Relaxed surfaces of Sm3Pd3Ga8 (Immm)

Miller indices refer to the conventional cell with roughly a = 4.3 Å, b = 9.8 Å, c = 12.6 Å. A slab's termination, or an adsorbate's site, needn't be the most stable one. Unless it was free, the lattice is the bulk crystal's, which may come from another functional.

A (123) slab with H added as an adsorbate (Ga24HPd9Sm9), relaxed in r2SCAN with the first 22 atoms held:
43
Lattice="8.2032 0 0 -3.6775 12.4347 0 0 0 21.872" pbc="T T F"
Ga 0.306 8.373 6.532
Ga 4.456 12.352 6.586
Ga 0.429 10.884 6.785
Ga 2.805 4.382 6.964
Pd 5.766 0.393 7.116
Ga 7.478 2.358 7.11
Sm -0.895 5.478 7.11
Sm 2.835 1.256 7.237
Sm 3.195 9.6 7.175
Pd 5.145 3.396 7.268
Pd 4.418 6.308 7.435
Ga -2.15 8.247 7.448
Ga -2.04 10.843 7.609
Ga 1.903 6.74 7.756
Ga 1.158 3.258 8.805
Ga 1.5 11.508 9.147
Ga 5.243 1.718 9.326
Pd 6.997 3.742 9.598
Ga 3.655 7.641 9.555
Sm 0.223 8.736 9.624
Sm 8.058 0.421 9.686
Pd 6.22 6.638 9.686
Sm 4.004 4.538 9.752
Ga 0.584 5.64 9.805
Pd -2.754 9.525 9.757
Ga -0.996 11.56 10.065
Ga 2.735 1.761 10.209
Ga 3.09 10.039 10.57
Ga 2.339 6.518 11.608
Ga 6.24 2.429 11.72
Ga 6.383 5.016 11.921
Pd -0.174 6.938 11.942
Pd -0.854 9.839 12.105
Ga -3.143 10.891 12.126
Sm 1.006 3.658 12.178
Sm 1.405 12.026 12.204
Pd 2.072 0.483 12.267
Sm 5.135 7.771 12.264
Ga 1.467 8.855 12.413
Ga 3.777 2.377 12.581
Ga 3.924 4.881 12.84
Ga 7.892 0.885 12.905
H 6.754 0.103 13.797

A (123) slab with H added as an adsorbate (Ga24HPd9Sm9), relaxed in r2SCAN with the first 22 atoms held:
43
Lattice="8.2032 0 0 -3.6775 12.4347 0 0 0 21.872" pbc="T T F"
Ga 0.306 8.373 6.532
Ga 4.456 12.352 6.586
Ga 0.429 10.884 6.785
Ga 2.805 4.382 6.964
Pd 5.766 0.393 7.116
Ga 7.478 2.358 7.11
Sm -0.895 5.478 7.11
Sm 2.835 1.256 7.237
Sm 3.195 9.6 7.175
Pd 5.145 3.396 7.268
Pd 4.418 6.308 7.435
Ga -2.15 8.247 7.448
Ga -2.04 10.843 7.609
Ga 1.903 6.74 7.756
Ga 1.158 3.258 8.805
Ga 1.5 11.508 9.147
Ga 5.243 1.718 9.326
Pd 6.997 3.742 9.598
Ga 3.655 7.641 9.555
Sm 0.223 8.736 9.624
Sm 8.058 0.421 9.686
Pd 6.22 6.638 9.686
Sm 4.008 4.533 9.743
Ga 0.573 5.637 9.823
Pd -2.729 9.553 9.828
Ga -1.005 11.562 10.041
Ga 2.705 1.75 10.252
Ga 3.052 9.995 10.502
Ga 2.321 6.527 11.601
Ga 6.295 2.434 11.775
Ga 6.4 5.029 11.912
Pd -0.202 7.009 11.932
Sm 1.497 12.023 12.134
Sm 1.066 3.668 12.192
Pd -0.912 9.934 12.187
Ga 4.906 10.924 12.17
Pd 2.229 0.381 12.349
Sm 5.117 7.781 12.281
Ga 1.442 8.883 12.404
Ga 3.831 2.398 12.579
Ga -0.152 0.947 12.753
Ga 3.93 4.909 12.834
H -0.589 11.467 13.151

A (123) slab with H added as an adsorbate (Ga24HPd9Sm9), relaxed in r2SCAN with the first 22 atoms held:
43
Lattice="8.2032 0 0 -3.6775 12.4347 0 0 0 21.872" pbc="T T F"
Ga 0.306 8.373 6.532
Ga 4.456 12.352 6.586
Ga 0.429 10.884 6.785
Ga 2.805 4.382 6.964
Pd 5.766 0.393 7.116
Ga 7.478 2.358 7.11
Sm -0.895 5.478 7.11
Sm 2.835 1.256 7.237
Sm 3.195 9.6 7.175
Pd 5.145 3.396 7.268
Pd 4.418 6.308 7.435
Ga -2.15 8.247 7.448
Ga -2.04 10.843 7.609
Ga 1.903 6.74 7.756
Ga 1.158 3.258 8.805
Ga 1.5 11.508 9.147
Ga 5.243 1.718 9.326
Pd 6.997 3.742 9.598
Ga 3.655 7.641 9.555
Sm 0.223 8.736 9.624
Sm 8.058 0.421 9.686
Pd 6.22 6.638 9.686
Sm 3.993 4.564 9.804
Ga 0.574 5.636 9.805
Pd -2.757 9.532 9.781
Ga -1.009 11.558 10.064
Ga 2.74 1.779 10.232
Ga 3.073 10.009 10.561
Ga 2.288 6.541 11.555
Ga 6.265 2.405 11.765
Ga 6.41 5.012 11.834
Pd -0.209 6.976 11.959
Pd -0.922 9.847 12.117
Sm 1.389 12.001 12.146
Sm 0.995 3.644 12.159
Ga 4.965 10.882 12.247
Pd 2.13 0.443 12.26
Sm 5.082 7.724 12.337
Ga 1.429 8.883 12.421
Ga 3.797 2.355 12.654
Ga -0.241 0.878 12.792
Ga 3.887 4.901 12.829
H 4.336 5.912 14.005
